Relaxed surfaces of OsPt2Mo3 (P4/mmm)

Miller indices refer to the conventional cell with roughly a = 2.8 Å, c = 11.7 Å. A slab's termination, or an adsorbate's site, needn't be the most stable one. Unless it was free, the lattice is the bulk crystal's, which may come from another functional.

A (103) slab (12 Mo, 4 Os and 8 Pt atoms), relaxed in r2SCAN:
24
Lattice="2.7375 0 0 0 14.5854 0 0 0 21.488" pbc="T T F"
Pt 0 3.442 7.348
Mo 1.369 0.91 7.417
Mo 1.369 5.797 7.43
Pt 0 8.341 7.388
Mo 1.369 10.771 7.461
Os 0 13.154 7.451
Mo 1.369 4.258 9.513
Mo 1.369 13.912 9.515
Pt 0 1.777 9.636
Pt 0 6.639 9.604
Mo 1.369 9.205 9.566
Os 0 11.526 9.588
Pt 0 0.239 11.884
Pt 0 5.101 11.852
Os 0 9.938 11.9
Mo 1.369 12.259 11.922
Mo 1.369 2.62 11.975
Mo 1.369 7.551 11.973
Os 0 8.309 14.037
Mo 1.369 10.692 14.027
Mo 1.369 1.081 14.058
Pt 0 3.437 14.14
Mo 1.369 5.969 14.072
Pt 0 13.123 14.101

A (103) slab with H2O added as an adsorbate (2 H, 36 Mo, 1 O, 12 Os and 24 Pt atoms), relaxed in r2SCAN with the first 36 atoms held:
75
Lattice="8.2125 0 0 0 14.5854 0 0 0 21.488" pbc="T T F"
Pt 0 3.442 6.098
Pt 2.738 3.442 6.098
Pt 5.475 3.442 6.098
Pt 0 8.341 6.138
Pt 2.738 8.341 6.138
Pt 5.475 8.341 6.138
Mo 1.369 0.91 6.167
Mo 4.106 0.91 6.167
Mo 6.844 0.91 6.167
Mo 1.369 5.797 6.18
Mo 4.106 5.797 6.18
Mo 6.844 5.797 6.18
Mo 1.369 10.771 6.211
Mo 4.106 10.771 6.211
Mo 6.844 10.771 6.211
Os 0 13.154 6.201
Os 2.738 13.154 6.201
Os 5.475 13.154 6.201
Mo 1.369 4.258 8.263
Mo 4.106 4.258 8.263
Mo 6.844 4.258 8.263
Mo 1.369 9.205 8.316
Mo 4.106 9.205 8.316
Mo 6.844 9.205 8.316
Os 0 11.526 8.338
Os 2.738 11.526 8.338
Os 5.475 11.526 8.338
Mo 1.369 13.912 8.265
Mo 4.106 13.912 8.265
Mo 6.844 13.912 8.265
Pt 0 1.777 8.386
Pt 2.738 1.777 8.386
Pt 5.475 1.777 8.386
Pt 0 6.639 8.354
Pt 2.738 6.639 8.354
Pt 5.475 6.639 8.354
Pt 0 0.241 10.635
Pt 2.738 0.238 10.633
Pt 5.475 0.237 10.634
Pt 0 5.095 10.6
Pt 2.738 5.097 10.601
Pt 5.475 5.097 10.599
Os 5.477 9.936 10.647
Mo 1.369 2.622 10.728
Mo 4.108 2.619 10.729
Mo 6.843 2.62 10.728
Mo 1.368 7.549 10.719
Mo 4.106 7.55 10.721
Mo 6.847 7.548 10.721
Os 0.005 9.94 10.651
Os 2.73 9.941 10.652
Mo 1.369 12.245 10.699
Mo 4.108 12.256 10.663
Mo 6.844 12.254 10.669
Mo 1.369 1.083 12.805
Mo 4.105 1.077 12.806
Mo 6.846 1.082 12.806
Mo 1.374 5.972 12.827
Mo 4.111 5.961 12.825
Mo 6.836 5.962 12.824
Os 2.747 8.289 12.786
Os 5.475 8.303 12.788
Os 8.207 8.288 12.783
Mo 1.366 10.653 12.836
Mo 4.117 10.694 12.764
Mo 6.835 10.691 12.774
Pt 2.744 13.15 12.847
Pt 8.208 13.149 12.839
Pt 0 3.436 12.895
Pt 2.739 3.435 12.894
Pt 5.475 3.434 12.894
Pt 5.474 13.118 12.851
O 1.349 10.838 15.128
H 1.799 11.677 15.31
H 1.891 10.137 15.51

A (103) slab with NH3 added as an adsorbate (3 H, 36 Mo, 1 N, 12 Os and 24 Pt atoms), relaxed in r2SCAN with the first 36 atoms held:
76
Lattice="8.2125 0 0 0 14.5854 0 0 0 21.488" pbc="T T F"
Pt 0 3.442 6.098
Pt 2.738 3.442 6.098
Pt 5.475 3.442 6.098
Pt 0 8.341 6.138
Pt 2.738 8.341 6.138
Pt 5.475 8.341 6.138
Mo 1.369 0.91 6.167
Mo 4.106 0.91 6.167
Mo 6.844 0.91 6.167
Mo 1.369 5.797 6.18
Mo 4.106 5.797 6.18
Mo 6.844 5.797 6.18
Mo 1.369 10.771 6.211
Mo 4.106 10.771 6.211
Mo 6.844 10.771 6.211
Os 0 13.154 6.201
Os 2.738 13.154 6.201
Os 5.475 13.154 6.201
Mo 1.369 4.258 8.263
Mo 4.106 4.258 8.263
Mo 6.844 4.258 8.263
Mo 1.369 9.205 8.316
Mo 4.106 9.205 8.316
Mo 6.844 9.205 8.316
Os 0 11.526 8.338
Os 2.738 11.526 8.338
Os 5.475 11.526 8.338
Mo 1.369 13.912 8.265
Mo 4.106 13.912 8.265
Mo 6.844 13.912 8.265
Pt 0 1.777 8.386
Pt 2.738 1.777 8.386
Pt 5.475 1.777 8.386
Pt 0 6.639 8.354
Pt 2.738 6.639 8.354
Pt 5.475 6.639 8.354
Pt 0 0.239 10.634
Pt 2.738 0.239 10.634
Pt 5.475 0.236 10.634
Pt 0 5.095 10.601
Pt 2.738 5.095 10.601
Pt 5.475 5.097 10.6
Os 0.008 9.94 10.65
Os 5.475 9.931 10.641
Mo 1.369 2.622 10.73
Mo 4.107 2.619 10.73
Mo 6.843 2.618 10.73
Mo 1.369 7.549 10.717
Mo 4.102 7.548 10.723
Mo 6.848 7.548 10.723
Os 2.73 9.94 10.65
Mo 1.369 12.242 10.703
Mo 4.107 12.254 10.662
Mo 6.843 12.254 10.662
Mo 1.369 1.084 12.806
Mo 4.104 1.079 12.807
Mo 6.847 1.079 12.807
Mo 1.369 5.974 12.827
Mo 4.113 5.96 12.827
Mo 6.837 5.96 12.827
Os 2.747 8.285 12.785
Os 5.475 8.304 12.79
Os 8.203 8.285 12.785
Mo 4.12 10.69 12.761
Mo 6.831 10.69 12.761
Pt 8.205 13.15 12.839
Pt 2.745 13.151 12.839
Pt -0.001 3.436 12.896
Pt 2.738 3.436 12.896
Pt 5.475 3.433 12.895
Mo 1.367 10.646 12.863
Pt 5.475 13.115 12.853
N 1.374 10.802 15.16
H 0.538 11.278 15.481
H 2.168 11.355 15.465
H 1.422 9.89 15.603

A (103) slab with NH3 added as an adsorbate (3 H, 36 Mo, 1 N, 12 Os and 24 Pt atoms), relaxed in r2SCAN with the first 36 atoms held:
76
Lattice="8.2125 0 0 0 14.5854 0 0 0 21.488" pbc="T T F"
Pt 0 3.442 6.098
Pt 2.738 3.442 6.098
Pt 5.475 3.442 6.098
Pt 0 8.341 6.138
Pt 2.738 8.341 6.138
Pt 5.475 8.341 6.138
Mo 1.369 0.91 6.167
Mo 4.106 0.91 6.167
Mo 6.844 0.91 6.167
Mo 1.369 5.797 6.18
Mo 4.106 5.797 6.18
Mo 6.844 5.797 6.18
Mo 1.369 10.771 6.211
Mo 4.106 10.771 6.211
Mo 6.844 10.771 6.211
Os 0 13.154 6.201
Os 2.738 13.154 6.201
Os 5.475 13.154 6.201
Mo 1.369 4.258 8.263
Mo 4.106 4.258 8.263
Mo 6.844 4.258 8.263
Mo 1.369 9.205 8.316
Mo 4.106 9.205 8.316
Mo 6.844 9.205 8.316
Os 0 11.526 8.338
Os 2.738 11.526 8.338
Os 5.475 11.526 8.338
Mo 1.369 13.912 8.265
Mo 4.106 13.912 8.265
Mo 6.844 13.912 8.265
Pt 0 1.777 8.386
Pt 2.738 1.777 8.386
Pt 5.475 1.777 8.386
Pt 0 6.639 8.354
Pt 2.738 6.639 8.354
Pt 5.475 6.639 8.354
Pt 0 0.236 10.639
Pt 2.737 0.235 10.637
Pt 5.476 0.235 10.637
Pt 0 5.092 10.593
Pt 2.737 5.102 10.606
Pt 5.476 5.102 10.606
Os 0 9.91 10.644
Os 2.737 9.931 10.645
Os 5.476 9.931 10.645
Mo 1.365 2.615 10.73
Mo 4.106 2.617 10.728
Mo 6.847 2.615 10.73
Mo 4.106 7.564 10.717
Mo 1.366 12.254 10.672
Mo 4.106 12.26 10.662
Mo 6.847 12.254 10.671
Mo 1.352 7.546 10.76
Mo 6.86 7.546 10.76
Mo 1.366 1.084 12.807
Mo 4.106 1.078 12.806
Mo 6.847 1.084 12.807
Mo 4.106 5.948 12.817
Mo 1.427 5.966 12.802
Mo 6.785 5.966 12.802
Os 2.763 8.302 12.799
Os 5.449 8.302 12.799
Mo 1.398 10.707 12.758
Mo 4.106 10.717 12.779
Mo 6.814 10.707 12.758
Pt 0 3.444 12.902
Pt 2.739 3.432 12.895
Pt 5.474 3.432 12.895
Os 0 8.372 12.885
Pt 0 13.122 12.854
Pt 2.739 13.125 12.854
Pt 5.473 13.125 12.854
N 8.211 8.232 15.129
H 0.013 7.278 15.474
H 0.817 8.706 15.5
H 7.374 8.678 15.493
